Relaxed structures: CdPSe3 on ZrNCl

In the stack, the two sheets are strained by up to about 3% to share a cell.

The stack (Cd8Cl26N26P8Se24Zr26), relaxed in r2SCAN+rVV10:
118
Lattice="13.0241 0 0 6.5121 11.2792 0 0 0 27.2289" pbc="T T F"
Cl 2.004 0.578 7.003
Cl 11.522 1.447 7.003
Cl 8.016 2.314 7.004
Cl 4.509 3.181 7.004
Cl 14.028 4.049 7.003
Cl 10.52 4.916 7.003
Cl 7.012 5.785 7.004
Cl 16.532 6.653 7.003
Cl 13.024 7.52 7.003
Cl 9.517 8.386 7.003
Cl 6.011 9.255 7.003
Cl 15.528 10.124 7.003
Cl 12.021 10.99 7.003
Zr 0 0 8.806
Zr 9.519 0.868 8.805
Zr 6.011 1.735 8.805
Zr 2.505 2.602 8.805
Zr 12.024 3.471 8.805
Zr 8.516 4.338 8.805
Zr 5.009 5.206 8.805
Zr 14.527 6.073 8.805
Zr 11.02 6.942 8.805
Zr 7.513 7.809 8.805
Zr 17.031 8.677 8.805
Zr 13.526 9.544 8.805
Zr 10.018 10.411 8.805
N 7.514 0.289 9.259
N 4.007 1.156 9.259
N 13.525 2.025 9.259
N 10.019 2.892 9.259
N 6.512 3.76 9.259
N 3.006 4.628 9.259
N 12.523 5.495 9.259
N 9.017 6.362 9.259
N 5.51 7.231 9.26
N 15.028 8.098 9.259
N 11.522 8.966 9.259
N 8.015 9.833 9.26
N 17.532 10.701 9.259
N 0 0 10.974
N 9.519 0.867 10.973
N 6.011 1.735 10.973
N 2.504 2.603 10.974
N 12.023 3.471 10.974
N 8.516 4.339 10.973
N 5.009 5.206 10.973
N 14.527 6.074 10.974
N 11.021 6.941 10.974
N 7.514 7.81 10.974
N 17.032 8.676 10.975
N 13.526 9.543 10.974
N 10.018 10.411 10.975
Zr 7.513 0.29 11.426
Zr 4.007 1.157 11.426
Zr 13.525 2.025 11.429
Zr 10.018 2.892 11.426
Zr 6.512 3.76 11.424
Zr 3.007 4.628 11.428
Zr 12.523 5.495 11.428
Zr 9.017 6.361 11.427
Zr 5.511 7.23 11.427
Zr 15.028 8.098 11.428
Zr 11.521 8.966 11.428
Zr 8.015 9.833 11.43
Zr 17.532 10.701 11.429
Cl 2.005 0.576 13.234
Cl 11.523 1.45 13.231
Cl 8.017 2.316 13.214
Cl 4.507 3.175 13.22
Cl 14.026 4.048 13.232
Cl 10.516 4.92 13.229
Cl 7.006 5.785 13.221
Cl 16.53 6.65 13.233
Cl 13.025 7.52 13.234
Cl 9.516 8.387 13.232
Cl 6.011 9.256 13.235
Cl 15.533 10.126 13.227
Cl 12.027 10.989 13.225
Se 4.575 0.123 16.683
Se 11.09 0.118 16.674
Se 1.388 2.137 16.674
Se 7.899 2.134 16.692
Se 4.731 3.898 16.686
Se 11.244 3.89 16.679
Se 7.842 5.759 16.687
Se 14.348 5.761 16.676
Se 4.645 7.777 16.677
Se 11.158 7.777 16.675
Se 7.985 9.533 16.674
Se 14.494 9.529 16.683
P 6.822 3.931 17.328
P 13.335 3.929 17.323
P 10.076 9.569 17.323
P 16.589 9.569 17.323
Cd 0.31 0.17 18.396
Cd 6.822 0.17 18.398
Cd 3.566 5.811 18.397
Cd 10.078 5.81 18.397
Cd 3.566 2.049 18.514
Cd 10.079 2.05 18.515
Cd 6.822 7.69 18.514
Cd 13.335 7.69 18.513
P 6.821 3.93 19.587
P 13.333 3.93 19.585
P 10.077 9.569 19.586
P 16.589 9.569 19.586
Se 2.488 0.082 20.231
Se 9 0.082 20.231
Se 5.809 2.099 20.231
Se 12.322 2.099 20.231
Se 2.401 3.967 20.23
Se 8.913 3.967 20.232
Se 5.744 5.722 20.232
Se 12.256 5.722 20.231
Se 9.065 7.739 20.231
Se 15.578 7.738 20.231
Se 5.657 9.607 20.23
Se 12.169 9.607 20.23
